Relaxed structures from a DFT study of a vacancy of W beside a vacancy of Se in free-standing monolayer 2H-WSe2

They can include metastable forms and reference structures, such as a clean host or a free molecule. Learned potentials proposed many of the starting structures, and made any amorphous part.

A slab (Se71W35, charge +2, net moment 2 μB), relaxed in r2SCAN+rVV10:
106
Lattice="19.7951 0 0 -9.8975 17.143 0 0 0 19" pbc="T T F"
Se 6.564 1.92 7.84
Se 9.897 1.917 7.831
Se 13.232 1.919 7.841
Se -1.634 4.794 7.77
Se 1.635 4.799 7.765
Se 4.935 4.767 7.834
Se 8.245 4.76 7.838
Se 11.551 4.759 7.839
Se 14.86 4.763 7.837
Se -3.303 7.626 7.835
Se -0.001 7.633 7.845
Se 3.303 7.628 7.835
Se 6.598 7.615 7.832
Se 9.897 7.615 7.833
Se 13.196 7.614 7.83
Se -4.941 10.467 7.832
Se -1.646 10.484 7.829
Se 1.645 10.484 7.83
Se 4.94 10.468 7.833
Se 8.249 10.471 7.834
Se 11.544 10.47 7.833
Se -6.548 13.294 7.803
Se -3.286 13.332 7.836
Se -0.001 13.341 7.829
Se 3.285 13.332 7.838
Se 6.543 13.292 7.805
Se -4.917 16.175 7.81
Se -1.646 16.203 7.837
Se 1.646 16.203 7.838
Se 4.92 16.175 7.813
Se 3.183 1.901 7.871
Se 16.616 1.898 7.875
Se 9.897 13.366 7.864
Se -8.202 16.14 7.876
Se 8.209 16.138 7.895
W 6.59 0.006 9.501
W 9.896 0.021 9.502
W 13.204 0.007 9.503
Se 0.009 1.248 9.497
W 4.902 2.873 9.5
W 8.239 2.854 9.502
W 11.556 2.852 9.502
W 14.895 2.868 9.503
W -1.57 3.059 9.503
W 1.572 3.068 9.499
W -3.277 5.715 9.502
W 0 5.692 9.5
W 3.279 5.717 9.501
W 6.588 5.713 9.501
W 9.897 5.716 9.502
W 13.207 5.715 9.502
W -1.657 8.586 9.501
W 1.656 8.585 9.501
W 4.952 8.57 9.501
W 8.246 8.566 9.501
W 11.55 8.565 9.501
W 14.842 8.569 9.501
W -6.593 11.416 9.499
W -3.293 11.423 9.5
W -0.001 11.438 9.501
W 3.291 11.423 9.502
W 6.591 11.415 9.501
W 9.897 11.428 9.5
W -8.14 14.237 9.498
W 8.136 14.229 9.499
W -4.944 14.28 9.499
W -1.641 14.293 9.501
W 1.639 14.292 9.502
W 4.942 14.28 9.503
W -6.54 17.094 9.496
W 6.536 17.094 9.506
Se 3.18 1.898 11.126
Se 16.617 1.9 11.134
Se 9.898 13.366 11.134
Se -8.218 16.144 11.105
Se 8.206 16.138 11.112
Se 6.563 1.919 11.162
Se 9.897 1.916 11.174
Se 13.231 1.919 11.164
Se -1.634 4.797 11.234
Se 1.636 4.799 11.235
Se 4.934 4.766 11.167
Se 8.244 4.76 11.165
Se 11.551 4.76 11.165
Se 14.861 4.765 11.167
Se -3.303 7.627 11.167
Se -0.001 7.633 11.157
Se 3.302 7.628 11.167
Se 6.598 7.615 11.171
Se 9.898 7.615 11.169
Se 13.197 7.615 11.172
Se -4.942 10.468 11.168
Se -1.647 10.485 11.172
Se 1.644 10.484 11.172
Se 4.94 10.468 11.17
Se 8.251 10.471 11.168
Se 11.545 10.471 11.167
Se -6.548 13.295 11.193
Se -3.287 13.332 11.165
Se -0.001 13.341 11.173
Se 3.284 13.331 11.166
Se 6.546 13.293 11.198
Se -4.922 16.176 11.189
Se -1.647 16.203 11.166
Se 1.645 16.203 11.166
Se 4.916 16.174 11.193

A slab (Se71W35, charge +2), relaxed in r2SCAN+rVV10:
106
Lattice="19.7951 0 0 -9.8975 17.143 0 0 0 19" pbc="T T F"
Se 1.622 4.82 7.744
Se 3.182 1.927 7.796
Se 6.583 1.916 7.803
Se 9.913 1.914 7.832
Se -1.645 4.782 7.806
Se 4.941 4.778 7.798
Se 8.252 4.761 7.821
Se 11.562 4.756 7.849
Se -3.302 7.619 7.85
Se -0.008 7.639 7.842
Se 3.3 7.641 7.817
Se 6.601 7.62 7.819
Se 9.902 7.609 7.836
Se 13.201 7.604 7.84
Se -4.94 10.46 7.837
Se -1.645 10.482 7.83
Se 1.648 10.491 7.829
Se 4.946 10.476 7.837
Se 8.247 10.468 7.838
Se 11.543 10.46 7.834
Se -6.546 13.278 7.771
Se -3.278 13.324 7.823
Se 0.009 13.343 7.831
Se 3.299 13.344 7.85
Se 6.552 13.307 7.823
Se -8.201 16.118 7.833
Se -4.889 16.162 7.76
Se -1.635 16.201 7.82
Se 1.668 16.207 7.849
Se 13.249 1.917 7.871
Se 14.864 4.748 7.873
Se 9.881 13.348 7.864
Se 4.98 16.189 7.857
Se 16.628 1.9 7.953
Se 8.263 16.147 7.973
W 4.906 2.871 9.445
W 1.543 3.06 9.447
W -6.55 17.101 9.388
W 6.585 0.006 9.469
W 9.896 0.015 9.498
W 13.214 0.007 9.531
Se 0.009 1.233 9.511
W 8.237 2.855 9.484
W 11.56 2.853 9.516
W -3.281 5.724 9.531
W -0.001 5.705 9.501
W 3.284 5.724 9.47
W 6.59 5.713 9.479
W 9.895 5.706 9.5
W 13.207 5.715 9.522
W -1.655 8.59 9.508
W 1.657 8.588 9.494
W 4.952 8.564 9.492
W 8.244 8.562 9.499
W 11.554 8.561 9.505
W 14.84 8.564 9.511
W -3.292 11.426 9.498
W -0.001 11.438 9.501
W 3.294 11.427 9.504
W 6.598 11.419 9.512
W 9.897 11.417 9.503
W 13.198 11.419 9.496
W -8.14 14.212 9.468
W 8.14 14.208 9.537
W -4.953 14.281 9.469
W -1.644 14.299 9.491
W 1.644 14.297 9.509
W 4.954 14.282 9.527
W 14.892 2.866 9.554
W -1.543 3.054 9.554
W 6.547 17.106 9.606
Se 3.171 1.897 11.042
Se -8.275 16.153 11.018
Se 6.548 1.918 11.127
Se 4.932 4.749 11.13
Se -3.299 13.347 11.149
Se 9.916 13.349 11.142
Se -4.979 16.192 11.137
Se 9.882 1.914 11.166
Se 13.212 1.915 11.197
Se 16.616 1.926 11.205
Se 1.647 4.782 11.196
Se 8.233 4.754 11.154
Se 11.542 4.76 11.177
Se 14.856 4.775 11.2
Se -3.299 7.641 11.185
Se 0.008 7.638 11.161
Se 3.303 7.618 11.153
Se 6.594 7.603 11.161
Se 9.894 7.608 11.166
Se 13.195 7.618 11.186
Se -4.945 10.475 11.166
Se -1.647 10.492 11.175
Se 1.645 10.482 11.17
Se 4.941 10.459 11.168
Se 8.251 10.458 11.173
Se 11.549 10.467 11.168
Se -6.548 13.308 11.179
Se -0.009 13.344 11.169
Se 3.278 13.326 11.177
Se 6.542 13.278 11.23
Se 8.209 16.121 11.152
Se -1.668 16.208 11.153
Se 1.636 16.202 11.177
Se 4.891 16.164 11.237
Se -1.62 4.819 11.256

A slab (Se71W35, charge +2, net moment 4 μB), relaxed in r2SCAN+rVV10:
106
Lattice="19.7951 0 0 -9.8975 17.143 0 0 0 19" pbc="T T F"
Se 6.555 1.919 7.839
Se 9.898 1.912 7.834
Se 13.236 1.913 7.839
Se -1.63 4.813 7.764
Se 1.635 4.821 7.759
Se 4.93 4.761 7.833
Se 8.238 4.754 7.832
Se 11.555 4.758 7.837
Se 14.873 4.752 7.832
Se -3.301 7.633 7.834
Se 0.003 7.645 7.835
Se 3.302 7.634 7.827
Se 6.596 7.612 7.834
Se 9.901 7.606 7.833
Se 13.198 7.608 7.834
Se -4.939 10.471 7.827
Se -1.65 10.488 7.83
Se 1.647 10.489 7.834
Se 4.944 10.47 7.828
Se 8.242 10.46 7.832
Se 11.549 10.467 7.83
Se -6.574 13.307 7.825
Se -3.292 13.336 7.831
Se -0.001 13.344 7.83
Se 3.287 13.332 7.832
Se 6.565 13.308 7.818
Se 9.898 13.321 7.843
Se -4.935 16.18 7.816
Se -1.655 16.202 7.834
Se 1.649 16.204 7.836
Se 4.929 16.173 7.808
Se 3.155 1.9 7.881
Se 16.644 1.899 7.883
Se 8.235 16.149 7.894
Se -8.243 16.156 7.873
W 6.586 0.01 9.5
W 9.891 0.011 9.5
W 13.214 0.002 9.5
Se 0.028 1.269 9.501
W 4.89 2.868 9.5
W 8.234 2.854 9.5
W 11.562 2.856 9.5
W 14.9 2.86 9.5
W -1.544 3.085 9.501
W 1.558 3.106 9.5
W -3.279 5.724 9.5
W 0 5.719 9.5
W 3.284 5.731 9.5
W 6.586 5.708 9.5
W 9.89 5.703 9.5
W 13.222 5.701 9.5
W -1.648 8.587 9.5
W 1.656 8.584 9.5
W 4.943 8.572 9.5
W 8.251 8.558 9.5
W 11.55 8.568 9.5
W 14.842 8.573 9.5
W -6.585 11.403 9.5
W -3.297 11.433 9.5
W -0.006 11.44 9.5
W 3.301 11.427 9.5
W 6.588 11.415 9.5
W 9.893 11.407 9.5
W -8.21 14.245 9.5
W 8.205 14.215 9.5
W -4.941 14.282 9.5
W -1.647 14.292 9.5
W 1.644 14.295 9.5
W 4.935 14.283 9.5
W -6.572 17.076 9.5
W 6.556 17.071 9.5
Se 3.155 1.9 11.12
Se 16.644 1.899 11.118
Se 8.235 16.15 11.106
Se -8.244 16.157 11.127
Se 6.555 1.919 11.161
Se 9.898 1.912 11.166
Se 13.236 1.913 11.162
Se -1.63 4.813 11.236
Se 1.636 4.822 11.241
Se 4.93 4.761 11.167
Se 8.238 4.754 11.168
Se 11.555 4.759 11.162
Se 14.873 4.753 11.169
Se -3.301 7.634 11.166
Se 0.003 7.646 11.165
Se 3.302 7.634 11.172
Se 6.596 7.612 11.166
Se 9.901 7.606 11.166
Se 13.198 7.608 11.166
Se -4.939 10.471 11.173
Se -1.65 10.488 11.17
Se 1.647 10.489 11.166
Se 4.944 10.47 11.171
Se 8.242 10.46 11.168
Se 11.549 10.467 11.17
Se -6.574 13.307 11.175
Se -3.292 13.336 11.168
Se -0.001 13.343 11.17
Se 3.287 13.332 11.167
Se 6.565 13.307 11.182
Se 9.898 13.321 11.157
Se -4.934 16.179 11.184
Se -1.655 16.202 11.165
Se 1.648 16.204 11.163
Se 4.929 16.172 11.192

A slab (Se71W35), relaxed in r2SCAN+rVV10:
106
Lattice="19.7951 0 0 -9.8975 17.143 0 0 0 19" pbc="T T F"
Se 6.564 1.914 7.835
Se 9.9 1.915 7.836
Se 13.237 1.914 7.843
Se -1.618 4.768 7.786
Se 1.616 4.776 7.778
Se 4.931 4.759 7.831
Se 8.242 4.762 7.837
Se 11.556 4.761 7.839
Se 14.867 4.753 7.84
Se -3.294 7.611 7.834
Se 0 7.632 7.834
Se 3.295 7.615 7.833
Se 6.597 7.618 7.833
Se 9.897 7.62 7.836
Se 13.199 7.615 7.832
Se -4.934 10.459 7.829
Se -1.643 10.474 7.829
Se 1.646 10.476 7.831
Se 4.935 10.462 7.835
Se 8.25 10.486 7.837
Se 11.541 10.485 7.833
Se -6.546 13.298 7.808
Se -3.277 13.325 7.828
Se 0.002 13.332 7.83
Se 3.282 13.327 7.837
Se 6.541 13.295 7.824
Se -8.142 16.149 7.816
Se -4.894 16.176 7.807
Se -1.638 16.196 7.83
Se 1.643 16.196 7.834
Se 4.914 16.179 7.829
Se 3.16 1.91 7.878
Se 16.641 1.897 7.908
Se 9.895 13.408 7.876
Se 8.177 16.147 7.875
W 6.609 0 9.495
W 9.898 0.008 9.499
W 13.185 0 9.502
Se 0.002 1.094 9.5
W 4.902 2.87 9.492
W 8.234 2.856 9.497
W 11.562 2.856 9.501
W 14.895 2.87 9.507
W -1.448 3.022 9.508
W 1.45 3.022 9.493
W -3.273 5.707 9.503
W 0.001 5.717 9.5
W 3.274 5.707 9.496
W 6.585 5.714 9.497
W 9.898 5.714 9.499
W 13.211 5.714 9.501
W -4.943 8.561 9.497
W -1.65 8.575 9.499
W 1.65 8.576 9.499
W 4.943 8.561 9.5
W 8.245 8.575 9.499
W 11.55 8.575 9.497
W -6.582 11.41 9.493
W -3.288 11.42 9.495
W 0 11.428 9.498
W 3.287 11.42 9.501
W 6.581 11.41 9.504
W 9.898 11.45 9.498
W -8.13 14.284 9.495
W -4.926 14.274 9.489
W -1.639 14.288 9.496
W 1.638 14.287 9.5
W 4.925 14.273 9.507
W 8.129 14.283 9.502
W -6.536 17.091 9.473
W 6.535 17.089 9.526
Se 3.157 1.897 11.092
Se 16.637 1.909 11.121
Se 9.9 13.408 11.12
Se -8.182 16.15 11.121
Se 6.56 1.914 11.155
Se 9.896 1.915 11.162
Se 13.231 1.914 11.164
Se -1.615 4.776 11.222
Se 1.619 4.77 11.214
Se 4.929 4.754 11.159
Se 8.24 4.761 11.159
Se 11.553 4.762 11.161
Se 14.865 4.759 11.168
Se -3.295 7.615 11.165
Se 0 7.633 11.165
Se 3.294 7.612 11.163
Se 6.597 7.615 11.165
Se 9.899 7.62 11.161
Se 13.198 7.618 11.164
Se -4.935 10.462 11.161
Se -1.646 10.477 11.166
Se 1.643 10.475 11.168
Se 4.934 10.459 11.168
Se 8.254 10.485 11.164
Se 11.546 10.487 11.159
Se -6.541 13.296 11.172
Se -3.282 13.327 11.159
Se -0.002 13.332 11.166
Se 3.277 13.324 11.169
Se 6.545 13.296 11.188
Se 8.139 16.145 11.184
Se -4.914 16.179 11.168
Se -1.643 16.196 11.163
Se 1.638 16.196 11.167
Se 4.893 16.175 11.19

A slab (Se71W35, net moment 2 μB), relaxed in r2SCAN+rVV10:
106
Lattice="19.7951 0 0 -9.8975 17.143 0 0 0 19" pbc="T T F"
Se 6.55 1.912 7.841
Se 9.897 1.911 7.837
Se 13.245 1.912 7.841
Se -1.618 4.815 7.772
Se 1.618 4.815 7.772
Se 4.921 4.754 7.837
Se 8.237 4.753 7.839
Se 11.558 4.753 7.839
Se 14.873 4.753 7.837
Se -3.298 7.631 7.834
Se 3.298 7.631 7.834
Se 6.592 7.607 7.833
Se 9.897 7.604 7.835
Se 13.202 7.607 7.833
Se 0 7.662 7.832
Se -4.942 10.469 7.831
Se -1.648 10.492 7.831
Se 1.648 10.493 7.831
Se 4.941 10.468 7.831
Se 8.245 10.459 7.836
Se 11.55 10.458 7.835
Se -6.567 13.303 7.819
Se -3.292 13.334 7.835
Se 0 13.345 7.831
Se 3.291 13.334 7.835
Se 6.566 13.303 7.818
Se 9.897 13.321 7.845
Se -4.932 16.175 7.812
Se -1.651 16.201 7.836
Se 1.651 16.201 7.836
Se 4.931 16.175 7.812
Se 3.131 1.904 7.902
Se 16.664 1.904 7.902
Se -8.238 16.145 7.89
Se 8.237 16.144 7.89
W 6.585 0 9.499
W 9.897 0.009 9.499
W 13.21 -0.001 9.5
Se 0 1.188 9.502
W 8.228 2.849 9.5
W 11.567 2.849 9.5
W 4.887 2.865 9.5
W 14.908 2.865 9.5
W -1.452 3.085 9.5
W 1.452 3.085 9.501
W -3.275 5.727 9.5
W 3.274 5.727 9.5
W 6.579 5.706 9.5
W 9.897 5.703 9.5
W 13.216 5.706 9.5
W 0 5.752 9.5
W -4.947 8.57 9.499
W -1.652 8.594 9.499
W 1.652 8.594 9.5
W 4.947 8.569 9.499
W 8.244 8.554 9.499
W 11.551 8.554 9.499
W -6.587 11.41 9.5
W -3.297 11.429 9.499
W 0 11.442 9.499
W 3.296 11.428 9.499
W 6.587 11.41 9.5
W 9.898 11.409 9.5
W -8.201 14.217 9.5
W 8.2 14.216 9.501
W -4.942 14.283 9.5
W -1.646 14.293 9.499
W 1.645 14.293 9.499
W 4.942 14.283 9.5
W -6.566 17.068 9.5
W 6.565 17.068 9.5
Se 3.132 1.904 11.098
Se 16.663 1.904 11.098
Se -8.238 16.145 11.111
Se 8.237 16.144 11.111
Se 6.55 1.912 11.158
Se 9.897 1.911 11.162
Se 13.245 1.912 11.158
Se -1.618 4.815 11.228
Se 1.618 4.815 11.228
Se 4.922 4.754 11.163
Se 8.237 4.753 11.16
Se 11.558 4.753 11.16
Se 14.873 4.754 11.163
Se -3.298 7.631 11.165
Se 3.298 7.631 11.165
Se 6.592 7.607 11.166
Se 9.897 7.604 11.164
Se 13.202 7.607 11.166
Se 0 7.663 11.168
Se -4.942 10.468 11.167
Se -1.648 10.493 11.167
Se 1.648 10.493 11.167
Se 4.941 10.468 11.167
Se 8.245 10.458 11.163
Se 11.55 10.458 11.164
Se -6.566 13.303 11.181
Se -3.291 13.334 11.164
Se 0 13.345 11.167
Se 3.291 13.334 11.164
Se 6.566 13.303 11.181
Se 9.897 13.32 11.155
Se -4.931 16.175 11.187
Se -1.651 16.201 11.162
Se 1.651 16.201 11.163
Se 4.931 16.175 11.187

A slab (Se71W35, charge +1, net moment 1 μB), relaxed in r2SCAN+rVV10:
106
Lattice="19.7951 0 0 -9.8975 17.143 0 0 0 19" pbc="T T F"
Se 6.559 1.916 7.839
Se 9.898 1.915 7.834
Se 13.237 1.916 7.84
Se -1.622 4.794 7.777
Se 1.622 4.794 7.777
Se 4.93 4.761 7.833
Se 8.241 4.758 7.836
Se 11.555 4.758 7.837
Se 14.866 4.76 7.834
Se -3.297 7.624 7.833
Se 0 7.644 7.835
Se 3.296 7.624 7.833
Se 6.595 7.612 7.829
Se 9.898 7.611 7.834
Se 13.2 7.611 7.83
Se -4.939 10.464 7.833
Se -1.646 10.486 7.829
Se 1.646 10.486 7.829
Se 4.939 10.464 7.833
Se 8.249 10.469 7.833
Se 11.546 10.469 7.833
Se -6.545 13.292 7.801
Se -3.286 13.334 7.835
Se 0 13.342 7.829
Se 3.286 13.334 7.835
Se 6.544 13.292 7.802
Se -4.926 16.177 7.811
Se -1.648 16.203 7.833
Se 1.648 16.203 7.834
Se 4.927 16.177 7.812
Se 3.159 1.912 7.887
Se 16.637 1.911 7.89
Se 9.897 13.366 7.868
Se -8.211 16.136 7.884
Se 8.214 16.136 7.891
W 6.589 0.002 9.498
W 9.897 0.014 9.499
W 13.206 0.002 9.499
Se 0 1.164 9.501
W 4.899 2.874 9.499
W 8.233 2.854 9.499
W 11.562 2.854 9.499
W 14.896 2.874 9.501
W -1.475 3.052 9.501
W 1.476 3.052 9.5
W -3.277 5.718 9.5
W 0 5.725 9.5
W 3.277 5.718 9.499
W 6.585 5.712 9.498
W 9.898 5.708 9.499
W 13.21 5.712 9.499
W -1.652 8.587 9.499
W 1.652 8.587 9.499
W 4.948 8.564 9.498
W 8.243 8.564 9.498
W 11.552 8.564 9.498
W 14.847 8.564 9.499
W -6.591 11.414 9.498
W -3.292 11.426 9.498
W 0 11.438 9.498
W 3.291 11.425 9.498
W 6.59 11.414 9.499
W 9.898 11.425 9.498
W -8.133 14.232 9.499
W 8.133 14.23 9.499
W -4.945 14.278 9.498
W -1.642 14.296 9.498
W 1.641 14.296 9.499
W 4.944 14.278 9.499
W -6.547 17.1 9.497
W 6.546 17.099 9.501
Se 3.16 1.911 11.11
Se 16.636 1.911 11.112
Se 9.898 13.365 11.13
Se -8.216 16.137 11.107
Se 8.209 16.134 11.114
Se 6.559 1.916 11.159
Se 9.897 1.915 11.164
Se 13.236 1.916 11.16
Se -1.622 4.795 11.223
Se 1.623 4.794 11.223
Se 4.93 4.761 11.164
Se 8.24 4.758 11.161
Se 11.554 4.758 11.162
Se 14.865 4.761 11.166
Se -3.297 7.625 11.165
Se 0 7.645 11.164
Se 3.297 7.625 11.165
Se 6.595 7.612 11.167
Se 9.897 7.611 11.162
Se 13.199 7.612 11.168
Se -4.939 10.465 11.164
Se -1.646 10.486 11.168
Se 1.646 10.486 11.168
Se 4.939 10.464 11.164
Se 8.249 10.469 11.164
Se 11.546 10.469 11.164
Se -6.544 13.291 11.195
Se -3.286 13.334 11.161
Se 0 13.342 11.167
Se 3.285 13.333 11.162
Se 6.544 13.291 11.196
Se -4.927 16.177 11.185
Se -1.649 16.203 11.164
Se 1.648 16.203 11.164
Se 4.924 16.176 11.187

A slab (Se71W35, charge +1, net moment 3 μB), relaxed in r2SCAN+rVV10:
106
Lattice="19.7951 0 0 -9.8975 17.143 0 0 0 19" pbc="T T F"
Se 6.555 1.915 7.84
Se 9.897 1.912 7.832
Se 13.24 1.915 7.84
Se -1.632 4.817 7.762
Se 1.633 4.819 7.76
Se 4.927 4.759 7.836
Se 8.241 4.754 7.838
Se 11.554 4.754 7.838
Se 14.868 4.757 7.837
Se -3.304 7.634 7.834
Se -0.001 7.648 7.841
Se 3.304 7.635 7.834
Se 6.596 7.61 7.832
Se 9.898 7.607 7.832
Se 13.199 7.609 7.832
Se -4.944 10.472 7.829
Se -1.648 10.49 7.83
Se 1.647 10.49 7.83
Se 4.943 10.472 7.829
Se 8.246 10.46 7.834
Se 11.549 10.46 7.834
Se -6.57 13.306 7.819
Se -3.292 13.333 7.835
Se -0.001 13.344 7.829
Se 3.291 13.332 7.835
Se 6.568 13.305 7.819
Se 9.897 13.321 7.84
Se -4.928 16.174 7.809
Se -1.651 16.202 7.838
Se 1.65 16.202 7.838
Se 4.927 16.174 7.809
Se 3.153 1.894 7.886
Se 16.644 1.893 7.885
Se 8.238 16.149 7.891
Se -8.24 16.151 7.887
W 6.583 0.004 9.5
W 9.897 0.015 9.5
W 13.212 0.004 9.5
Se 0.008 1.275 9.5
W 8.234 2.849 9.5
W 11.561 2.848 9.5
W 4.891 2.865 9.5
W 14.905 2.861 9.5
W -1.552 3.094 9.501
W 1.553 3.1 9.5
W -3.275 5.724 9.5
W 0 5.715 9.5
W 3.276 5.725 9.5
W 6.583 5.708 9.5
W 9.897 5.708 9.5
W 13.212 5.708 9.5
W -1.657 8.592 9.499
W 1.656 8.592 9.499
W 4.952 8.575 9.499
W 8.246 8.556 9.499
W 11.549 8.556 9.499
W 14.842 8.574 9.499
W -6.589 11.411 9.499
W -3.298 11.426 9.499
W -0.001 11.442 9.499
W 3.297 11.426 9.499
W 6.588 11.411 9.499
W 9.897 11.412 9.499
W -8.207 14.222 9.499
W 8.205 14.218 9.499
W -4.943 14.285 9.499
W -1.646 14.291 9.499
W 1.644 14.291 9.499
W 4.941 14.285 9.5
W -6.56 17.064 9.5
W 6.559 17.064 9.5
Se 3.153 1.894 11.115
Se 16.645 1.893 11.116
Se 8.24 16.149 11.108
Se -8.241 16.152 11.11
Se 6.555 1.915 11.159
Se 9.897 1.912 11.167
Se 13.239 1.914 11.16
Se -1.632 4.818 11.238
Se 1.633 4.82 11.24
Se 4.927 4.759 11.163
Se 8.241 4.755 11.161
Se 11.554 4.755 11.161
Se 14.868 4.758 11.163
Se -3.304 7.634 11.165
Se -0.001 7.649 11.158
Se 3.304 7.635 11.165
Se 6.596 7.61 11.167
Se 9.897 7.607 11.167
Se 13.199 7.61 11.167
Se -4.944 10.472 11.169
Se -1.648 10.49 11.168
Se 1.647 10.49 11.168
Se 4.943 10.472 11.17
Se 8.246 10.46 11.164
Se 11.549 10.46 11.164
Se -6.57 13.306 11.179
Se -3.292 13.332 11.164
Se -0.001 13.344 11.169
Se 3.291 13.332 11.164
Se 6.568 13.305 11.18
Se 9.897 13.32 11.158
Se -4.929 16.174 11.19
Se -1.651 16.202 11.162
Se 1.65 16.201 11.162
Se 4.927 16.173 11.191

A slab (Se71W35, charge +1, net moment 1 μB), relaxed in HSE06:
106
Lattice="19.7233 0 0 -9.8616 17.0809 0 0 0 19" pbc="T T F"
Se 6.536 1.909 7.845
Se 9.861 1.908 7.839
Se 13.187 1.909 7.844
Se 4.913 4.745 7.838
Se 8.21 4.741 7.843
Se 11.512 4.741 7.842
Se 14.811 4.745 7.836
Se -1.613 4.779 7.779
Se 1.615 4.781 7.78
Se -3.284 7.597 7.838
Se 0.001 7.622 7.837
Se 3.284 7.598 7.839
Se 6.571 7.585 7.837
Se 9.861 7.584 7.841
Se 13.152 7.585 7.835
Se -4.92 10.425 7.839
Se -1.64 10.449 7.835
Se 1.64 10.449 7.836
Se 4.92 10.425 7.84
Se 8.218 10.431 7.84
Se 11.505 10.431 7.839
Se -6.517 13.241 7.805
Se 6.516 13.241 7.806
Se -3.272 13.285 7.841
Se 0 13.294 7.836
Se 3.272 13.285 7.841
Se -4.907 16.117 7.817
Se -1.642 16.145 7.84
Se 1.641 16.144 7.84
Se 4.907 16.116 7.816
Se 3.149 1.908 7.895
Se 16.575 1.907 7.895
Se 9.861 13.317 7.876
Se -8.181 16.075 7.892
Se 8.183 16.075 7.896
W 6.564 0.001 9.501
W 9.861 0.014 9.501
W 13.158 0.001 9.501
Se 0.001 1.152 9.502
W 8.204 2.844 9.501
W 11.52 2.844 9.501
W 4.883 2.867 9.501
W 14.84 2.867 9.499
W -1.455 3.046 9.5
W 1.457 3.047 9.5
W -3.264 5.696 9.499
W 0.001 5.713 9.5
W 3.265 5.698 9.501
W 6.56 5.692 9.502
W 9.862 5.688 9.502
W 13.163 5.692 9.5
W 4.929 8.532 9.502
W 8.213 8.533 9.502
W 11.51 8.534 9.501
W 14.794 8.532 9.5
W -1.645 8.557 9.501
W 1.645 8.557 9.502
W -6.565 11.373 9.501
W -3.28 11.385 9.501
W 0 11.397 9.502
W 3.279 11.384 9.502
W 6.565 11.373 9.502
W 9.862 11.38 9.501
W -8.095 14.178 9.5
W -4.925 14.225 9.501
W -1.635 14.244 9.502
W 1.635 14.244 9.502
W 4.924 14.225 9.501
W 8.095 14.177 9.5
W -6.521 17.039 9.499
W 6.519 17.037 9.5
Se 3.148 1.907 11.105
Se 16.575 1.907 11.104
Se 9.862 13.318 11.124
Se -8.186 16.076 11.102
Se 8.181 16.075 11.105
Se 6.535 1.909 11.158
Se 9.862 1.909 11.163
Se 13.188 1.909 11.156
Se 4.912 4.745 11.164
Se 8.211 4.741 11.161
Se 11.513 4.741 11.16
Se 14.812 4.745 11.163
Se -1.613 4.78 11.22
Se 1.614 4.781 11.221
Se -3.284 7.596 11.162
Se 0 7.621 11.164
Se 3.284 7.597 11.164
Se 6.571 7.584 11.167
Se 9.862 7.584 11.162
Se 13.152 7.584 11.166
Se -4.92 10.425 11.163
Se -1.64 10.448 11.167
Se 1.64 10.449 11.168
Se 4.92 10.425 11.165
Se 8.219 10.431 11.164
Se 11.505 10.431 11.163
Se -6.517 13.242 11.195
Se 6.517 13.242 11.197
Se -3.273 13.285 11.162
Se 0 13.294 11.168
Se 3.272 13.285 11.162
Se -4.91 16.117 11.184
Se -1.643 16.145 11.163
Se 1.642 16.145 11.163
Se 4.907 16.117 11.185

A slab (Se71W35, charge +1, net moment 3 μB), relaxed in HSE06:
106
Lattice="19.7233 0 0 -9.8616 17.0809 0 0 0 19" pbc="T T F"
Se 6.533 1.908 7.844
Se 9.862 1.905 7.837
Se 13.19 1.908 7.844
Se 4.911 4.743 7.838
Se 8.211 4.739 7.841
Se 11.512 4.739 7.841
Se 14.812 4.742 7.839
Se -1.629 4.808 7.765
Se 1.629 4.809 7.764
Se -3.292 7.61 7.837
Se 0 7.626 7.843
Se 3.293 7.61 7.837
Se 6.573 7.583 7.836
Se 9.862 7.58 7.837
Se 13.151 7.583 7.836
Se -4.926 10.434 7.833
Se 4.926 10.434 7.833
Se 8.215 10.422 7.838
Se 11.509 10.422 7.838
Se -1.642 10.454 7.834
Se 1.642 10.454 7.834
Se -6.545 13.258 7.823
Se -3.279 13.285 7.839
Se 0 13.297 7.834
Se 3.279 13.285 7.838
Se 6.544 13.257 7.822
Se 9.862 13.269 7.845
Se -4.909 16.114 7.811
Se -1.645 16.144 7.841
Se 1.645 16.144 7.841
Se 4.909 16.114 7.811
Se 3.141 1.889 7.894
Se 16.583 1.889 7.893
Se -8.211 16.092 7.894
Se 8.21 16.09 7.896
W 6.558 0.003 9.5
W 9.862 0.014 9.5
W 13.165 0.003 9.5
Se 0.004 1.269 9.5
W 8.204 2.841 9.5
W 11.52 2.841 9.5
W 4.877 2.858 9.5
W 14.847 2.856 9.5
W -1.54 3.093 9.5
W 1.542 3.095 9.5
W -3.267 5.707 9.5
W 0 5.702 9.5
W 3.269 5.707 9.5
W 6.559 5.688 9.5
W 9.862 5.687 9.5
W 13.164 5.688 9.5
W 4.935 8.543 9.5
W 8.216 8.526 9.5
W 11.507 8.526 9.5
W 14.789 8.543 9.5
W -1.65 8.563 9.5
W 1.65 8.563 9.5
W -6.564 11.371 9.5
W -3.285 11.386 9.5
W 0 11.401 9.5
W 3.285 11.386 9.5
W 6.564 11.371 9.5
W 9.862 11.368 9.5
W -8.178 14.166 9.5
W -4.923 14.234 9.5
W -1.639 14.241 9.5
W 1.639 14.24 9.5
W 4.923 14.234 9.5
W 8.176 14.163 9.5
W -6.532 16.997 9.5
W 6.532 16.997 9.5
Se 3.141 1.889 11.107
Se 16.583 1.889 11.107
Se -8.211 16.092 11.106
Se 8.21 16.09 11.104
Se 6.533 1.908 11.156
Se 9.862 1.905 11.163
Se 13.19 1.908 11.156
Se 4.911 4.743 11.162
Se 8.211 4.739 11.159
Se 11.512 4.739 11.159
Se 14.812 4.742 11.161
Se -1.628 4.809 11.235
Se 1.629 4.809 11.236
Se -3.292 7.61 11.163
Se 0 7.626 11.157
Se 3.293 7.61 11.163
Se 6.573 7.583 11.164
Se 9.862 7.58 11.163
Se 13.151 7.583 11.164
Se -4.926 10.434 11.167
Se 4.926 10.434 11.167
Se 8.215 10.422 11.162
Se 11.509 10.422 11.162
Se -1.642 10.454 11.166
Se 1.642 10.454 11.166
Se -6.545 13.258 11.177
Se -3.279 13.285 11.162
Se 0 13.297 11.166
Se 3.279 13.285 11.162
Se 6.544 13.257 11.178
Se 9.862 13.269 11.155
Se -4.909 16.114 11.189
Se -1.645 16.144 11.159
Se 1.645 16.144 11.159
Se 4.908 16.114 11.189
